Relaxed crystal structures

HfSbSiSe6 (P-31m), relaxed in r2SCAN+rVV10:
{"group": "P-31m", "cell": {"a": 6.466, "c": 12.524}, "sites": [["Hf", "1a", 0, 0, 0], ["Hf", "1b", 0, 0, 0.5], ["Sb", "2c", "1/3", "2/3", 0], ["Si", "2d", "1/3", "2/3", 0.5], ["Se", "6k", 0.3227, 0, 0.1296], ["Se", "6k", 0.3571, 0, 0.6127]]}

HfSbSiSe6 (C2/m), relaxed in r2SCAN+rVV10:
{"group": "C2/m", "cell": {"a": 14.719, "b": 3.785, "c": 18.044, "beta": 105.51}, "sites": [["Hf", "4i", 0.2279, 0, 0.585], ["Sb", "4i", 0.6602, 0, 0.7422], ["Si", "4i", 0.0747, 0, 0.883], ["Se", "4i", 0.2959, 0, 0.7353], ["Se", "4i", 0.848, 0, 0.5691], ["Se", "4i", 0.5972, 0, 0.5907], ["Se", "4i", 0.0142, 0, 0.7552], ["Se", "4i", 0.6741, 0, 0.925], ["Se", "4i", 0.9516, 0, 0.935]]}

HfSbSiSe6 (P-1), relaxed in r2SCAN+rVV10:
{"group": "P-1", "cell": {"a": 6.54, "b": 8.088, "c": 9.331, "alpha": 80.37, "beta": 88, "gamma": 94.92}, "sites": [["Hf", "2i", 0.061, 0.101, 0.1653], ["Sb", "2i", 0.0504, 0.6083, 0.1769], ["Si", "2i", 0.202, 0.2529, 0.4491], ["Se", "2i", 0.2485, 0.8932, 0.0166], ["Se", "2i", 0.2431, 0.3853, 1.0041], ["Se", "2i", 0.3569, 0.064, 0.3424], ["Se", "2i", 0.8885, 0.2757, 0.3494], ["Se", "2i", 0.8058, 0.8229, 0.3022], ["Se", "2i", 0.3902, 0.5152, 0.3959]]}

SiSe2 (P42/nmc), no spin, relaxed in r2SCAN+rVV10:
{"group": "P4_2/nmc", "origin": 1, "cell": {"a": 3.564, "c": 11.564}, "sites": [["Si", "2a", 0, 0, 0], ["Se", "4d", 0, 0.5, 0.1259]]}

HfSbSiSe6 (Cm), relaxed in r2SCAN+rVV10:
{"group": "Cm", "cell": {"a": 23.721, "b": 3.732, "c": 14.931, "beta": 128.38}, "sites": [["Hf", "2a", 0, 0, 0], ["Hf", "2a", 0.2923, 0, 0.7799], ["Sb", "2a", 0.4808, 0, 0.2339], ["Sb", "2a", 0.6204, 0, 0.6406], ["Si", "2a", 0.8446, 0, 0.2704], ["Si", "2a", 0.9604, 0, 0.5895], ["Se", "2a", 0.4188, 0, 0.0092], ["Se", "2a", 0.6051, 0, 0.0944], ["Se", "2a", 0.523, 0, 0.8922], ["Se", "2a", 0.0633, 0, 0.234], ["Se", "2a", 0.8647, 0, 0.7681], ["Se", "2a", 0.8585, 0, 0.1354], ["Se", "2a", 0.9613, 0, 0.4371], ["Se", "2a", 0.2797, 0, 0.2566], ["Se", "2a", 0.7415, 0, 0.8467], ["Se", "2a", 0.1771, 0, 0.5728], ["Se", "2a", 0.079, 0, 0.739], ["Se", "2a", 0.4023, 0, 0.5949]]}

HfSbSiSe6 (P-1), relaxed in r2SCAN+rVV10:
{"group": "P-1", "cell": {"a": 6.558, "b": 7.726, "c": 20.796, "alpha": 87.68, "beta": 94.13, "gamma": 109.76}, "sites": [["Hf", "2i", 1.0017, 0.8646, 0.0778], ["Hf", "2i", 1.0078, 0.3703, 0.0798], ["Sb", "2i", 0.9397, 0.0959, 0.2383], ["Sb", "2i", 0.9805, 0.6045, 0.2332], ["Si", "2i", 0.8737, 0.8214, 0.3779], ["Si", "2i", 0.544, 0.1304, 0.3716], ["Se", "2i", 0.2271, 0.9229, 0.1875], ["Se", "2i", 0.2381, 0.4276, 0.1875], ["Se", "2i", 0.2479, 0.1914, 0.0325], ["Se", "2i", 0.2457, 0.6935, 0.0311], ["Se", "2i", 0.7396, 0.0383, 0.1239], ["Se", "2i", 0.7394, 0.5359, 0.1238], ["Se", "2i", 0.6643, 0.7552, 0.285], ["Se", "2i", 0.6272, 0.2418, 0.2718], ["Se", "2i", 0.823, 1.0585, 0.4301], ["Se", "2i", 0.475, 0.3511, 0.4284], ["Se", "2i", 0.84, 0.5559, 0.4377], ["Se", "2i", 0.2433, 0.8536, 0.3744]]}

HfSbSiSe6 (C2/m), relaxed in r2SCAN+rVV10:
{"group": "C2/m", "cell": {"a": 14.748, "b": 3.781, "c": 36.229, "beta": 105.43}, "sites": [["Hf", "4i", 0.1703, 0, 0.123], ["Hf", "4i", 0.7209, 0, 0.0403], ["Sb", "4i", 0.6031, 0, 0.2012], ["Sb", "4i", 0.2751, 0, 0.4578], ["Si", "4i", 0.0222, 0, 0.2723], ["Si", "4i", 0.8676, 0, 0.3876], ["Se", "4i", 0.098, 0, 0.0462], ["Se", "4i", 0.3464, 0, 0.0355], ["Se", "4i", 0.7924, 0, 0.1163], ["Se", "4i", 0.5401, 0, 0.1256], ["Se", "4i", 0.2385, 0, 0.1979], ["Se", "4i", 0.9578, 0, 0.2089], ["Se", "4i", 0.6218, 0, 0.2921], ["Se", "4i", 0.9009, 0, 0.299], ["Se", "4i", 0.9951, 0, 0.3642], ["Se", "4i", 0.2711, 0, 0.3645], ["Se", "4i", 0.9202, 0, 0.4518], ["Se", "4i", 0.3574, 0, 0.5312]]}

HfSbSiSe6 (P-1), relaxed in r2SCAN+rVV10:
{"group": "P-1", "cell": {"a": 12.136, "b": 7.725, "c": 21.811, "alpha": 95.12, "beta": 91.37, "gamma": 90}, "sites": [["Hf", "2i", 0.0092, 0.8953, 0.0744], ["Hf", "2i", 0.0145, 0.3966, 0.0756], ["Hf", "2i", 0.515, 0.8924, 0.0758], ["Hf", "2i", 0.5091, 0.3905, 0.0741], ["Sb", "2i", 0.0006, 0.2026, 0.2288], ["Sb", "2i", 0.5013, 0.1627, 0.2285], ["Sb", "2i", 0.0366, 0.6994, 0.222], ["Sb", "2i", 0.5358, 0.6621, 0.2224], ["Si", "2i", 1.0215, 0.0333, 0.3737], ["Si", "2i", 0.5214, 0.404, 0.3736], ["Si", "2i", 0.269, 0.0314, 0.3613], ["Si", "2i", 0.769, 0.3991, 0.3612], ["Se", "2i", 0.1447, 0.9359, 0.1699], ["Se", "2i", 0.1507, 0.4229, 0.1706], ["Se", "2i", 0.6507, 0.9135, 0.1707], ["Se", "2i", 0.6443, 0.3995, 0.1702], ["Se", "2i", 0.13, 0.1308, 0.023], ["Se", "2i", 0.1275, 0.6333, 0.0217], ["Se", "2i", 0.6278, 0.1309, 0.0217], ["Se", "2i", 0.6301, 0.6271, 0.0228], ["Se", "2i", 0.8827, 0.1607, 0.124], ["Se", "2i", 0.8896, 0.6603, 0.1299], ["Se", "2i", 0.3827, 0.1511, 0.1239], ["Se", "2i", 0.3901, 0.6554, 0.1299], ["Se", "2i", 0.8927, 0.967, 0.2981], ["Se", "2i", 0.3928, 0.4337, 0.298], ["Se", "2i", 0.3581, 0.9276, 0.2773], ["Se", "2i", 0.8583, 0.4624, 0.2775], ["Se", "2i", 0.1424, 0.2558, 0.3569], ["Se", "2i", 0.6422, 0.1728, 0.3564], ["Se", "2i", 0.1467, 0.8102, 0.3787], ["Se", "2i", 0.647, 0.6292, 0.3789], ["Se", "2i", 0.9225, 0.1053, 0.4619], ["Se", "2i", 0.4225, 0.3752, 0.4618], ["Se", "2i", 0.3845, 0.0728, 0.4466], ["Se", "2i", 0.8841, 0.3999, 0.4467]]}

HfSbSe4 (C2/m), no spin, relaxed in r2SCAN+rVV10:
{"group": "C2/m", "cell": {"a": 14.591, "b": 3.906, "c": 11.388, "beta": 96.06}, "sites": [["Hf", "4i", 0.211, 0, 0.6285], ["Sb", "4i", 0.6127, 0, 0.8736], ["Se", "4i", 0.2492, 0, 0.8545], ["Se", "4i", 0.8344, 0, 0.6067], ["Se", "4i", 0.5797, 0, 0.6425], ["Se", "4i", 0.9715, 0, 0.8973]]}

HfSbSiSe6 (P-1), relaxed in r2SCAN+rVV10:
{"group": "P-1", "cell": {"a": 6.641, "b": 7.619, "c": 18.967, "alpha": 89.87, "beta": 91.15, "gamma": 89.96}, "sites": [["Hf", "2i", 0.7461, 0.1284, 0.3364], ["Hf", "2i", 0.7482, 0.6245, 0.3364], ["Sb", "2i", 0.2478, 0.3767, 0.3358], ["Sb", "2i", 0.2466, 0.8761, 0.3359], ["Si", "2i", 0.079, 0.1413, 0.0437], ["Si", "2i", 0.5771, 0.3576, 0.0435], ["Se", "2i", 0.4028, 0.1264, 0.0898], ["Se", "2i", 0.9021, 0.3714, 0.09], ["Se", "2i", 0.9441, 0.8779, 0.0765], ["Se", "2i", 0.4438, 0.621, 0.0766], ["Se", "2i", 0.0626, 0.121, 0.2522], ["Se", "2i", 0.0642, 0.6313, 0.2516], ["Se", "2i", 0.5864, 0.3775, 0.2536], ["Se", "2i", 0.5783, 0.8765, 0.2547], ["Se", "2i", 0.4301, 0.1218, 0.4206], ["Se", "2i", 0.4313, 0.6296, 0.4206], ["Se", "2i", 0.9086, 0.3757, 0.4184], ["Se", "2i", 0.9164, 0.8759, 0.4174]]}

HfSbSiSe6 (P21/c), no spin, relaxed in r2SCAN+rVV10:
{"group": "P2_1/a", "cell": {"a": 6.496, "b": 7.633, "c": 38.099, "beta": 90.48}, "sites": [["Hf", "4e", 0.7491, 0.125, 0.2521], ["Hf", "4e", 0.7497, 0.6254, 0.2522], ["Sb", "4e", 0.7515, 0.125, 0.4182], ["Sb", "4e", 0.7516, 0.625, 0.4182], ["Si", "4e", 0.087, 0.1402, 0.1076], ["Si", "4e", 0.9263, 0.8599, 0.0637], ["Se", "4e", 0.4156, 0.1251, 0.1305], ["Se", "4e", 0.5996, 0.8718, 0.04], ["Se", "4e", 0.9453, 0.8784, 0.1236], ["Se", "4e", 0.0662, 0.1224, 0.0478], ["Se", "4e", 0.0818, 0.1244, 0.2117], ["Se", "4e", 0.0824, 0.6252, 0.2115], ["Se", "4e", 0.4168, 0.1251, 0.2927], ["Se", "4e", 0.4168, 0.6249, 0.2928], ["Se", "4e", 0.084, 0.125, 0.3741], ["Se", "4e", 0.084, 0.625, 0.3741], ["Se", "4e", 0.4189, 0.125, 0.4625], ["Se", "4e", 0.4189, 0.625, 0.4625]]}

HfSbSiSe6 (P21/c), relaxed in r2SCAN+rVV10:
{"group": "P2_1/a", "cell": {"a": 6.496, "b": 7.633, "c": 38.099, "beta": 93.6}, "sites": [["Hf", "4e", 0.8297, 0.125, 0.2526], ["Hf", "4e", 0.8303, 0.6254, 0.2527], ["Sb", "4e", 0.8852, 0.125, 0.4191], ["Sb", "4e", 0.8852, 0.625, 0.4191], ["Si", "4e", 0.1213, 0.1402, 0.1078], ["Si", "4e", 0.9465, 0.8598, 0.0638], ["Se", "4e", 0.4573, 0.1251, 0.1307], ["Se", "4e", 0.6122, 0.8718, 0.0401], ["Se", "4e", 0.9846, 0.8785, 0.1238], ["Se", "4e", 0.0814, 0.1223, 0.0479], ["Se", "4e", 0.1495, 0.1244, 0.2121], ["Se", "4e", 0.1501, 0.6252, 0.212], ["Se", "4e", 0.5104, 0.1251, 0.2933], ["Se", "4e", 0.5105, 0.625, 0.2934], ["Se", "4e", 0.2036, 0.125, 0.3749], ["Se", "4e", 0.2036, 0.625, 0.3749], ["Se", "4e", 0.5669, 0.125, 0.4636], ["Se", "4e", 0.5669, 0.625, 0.4636]]}

HfSbSiSe6 (C2/m), relaxed in HSE06+D3:
{"group": "C2/m", "cell": {"a": 14.215, "b": 3.739, "c": 17.782, "beta": 106.48}, "sites": [["Hf", "4i", 0.2283, 0, 0.5855], ["Sb", "4i", 0.6607, 0, 0.7428], ["Si", "4i", 0.0735, 0, 0.8823], ["Se", "4i", 0.3011, 0, 0.7379], ["Se", "4i", 0.8534, 0, 0.5706], ["Se", "4i", 0.5925, 0, 0.5896], ["Se", "4i", 0.0103, 0, 0.7523], ["Se", "4i", 0.6763, 0, 0.9257], ["Se", "4i", 0.9475, 0, 0.9348]]}

HfSbSiSe6 (P-1), relaxed in HSE06+D3:
{"group": "P-1", "cell": {"a": 6.563, "b": 7.487, "c": 18.244, "alpha": 90.05, "beta": 90.9, "gamma": 89.97}, "sites": [["Hf", "2i", 0.7463, 0.1314, 0.3372], ["Hf", "2i", 0.7491, 0.6243, 0.337], ["Sb", "2i", 0.2482, 0.3782, 0.3366], ["Sb", "2i", 0.2475, 0.8766, 0.337], ["Si", "2i", 0.0841, 0.1422, 0.0447], ["Si", "2i", 0.582, 0.3571, 0.0446], ["Se", "2i", 0.4097, 0.1199, 0.091], ["Se", "2i", 0.909, 0.3785, 0.0915], ["Se", "2i", 0.9408, 0.8793, 0.0795], ["Se", "2i", 0.4403, 0.6205, 0.0796], ["Se", "2i", 0.0656, 0.1184, 0.2502], ["Se", "2i", 0.0673, 0.6356, 0.2488], ["Se", "2i", 0.5896, 0.3777, 0.2501], ["Se", "2i", 0.5753, 0.8771, 0.2523], ["Se", "2i", 0.4279, 0.1207, 0.4249], ["Se", "2i", 0.4318, 0.6346, 0.4254], ["Se", "2i", 0.9064, 0.3771, 0.4232], ["Se", "2i", 0.9199, 0.8776, 0.4212]]}

HfSbSiSe6 (P-1), relaxed in HSE06+D3:
{"group": "P-1", "cell": {"a": 6.502, "b": 7.222, "c": 21.682, "alpha": 88.45, "beta": 86.72, "gamma": 63.15}, "sites": [["Hf", "2i", 0.1554, 0.1406, 0.1208], ["Hf", "2i", 0.2814, 0.9534, 0.9595], ["Sb", "2i", 0.019, 0.3365, 0.2875], ["Sb", "2i", 0.3979, 0.7789, 0.7961], ["Si", "2i", 0.0149, 0.3268, 0.466], ["Si", "2i", 0.4269, 0.7434, 0.6139], ["Se", "2i", 0.0636, 0.7209, 0.9815], ["Se", "2i", 0.0526, 0.1033, 0.8589], ["Se", "2i", 0.1354, 0.3339, 0.5619], ["Se", "2i", 0.1702, 0.5274, 0.8185], ["Se", "2i", 0.1711, 0.9616, 0.6826], ["Se", "2i", 0.2454, 0.581, 0.2659], ["Se", "2i", 0.2661, 0.78, 0.5205], ["Se", "2i", 0.3174, 0.1143, 0.4011], ["Se", "2i", 0.3387, 0.0078, 0.2319], ["Se", "2i", 0.3804, 0.3677, 0.0971], ["Se", "2i", 0.4164, 0.5954, 0.3575], ["Se", "2i", 0.4985, 0.8177, 0.0652]]}
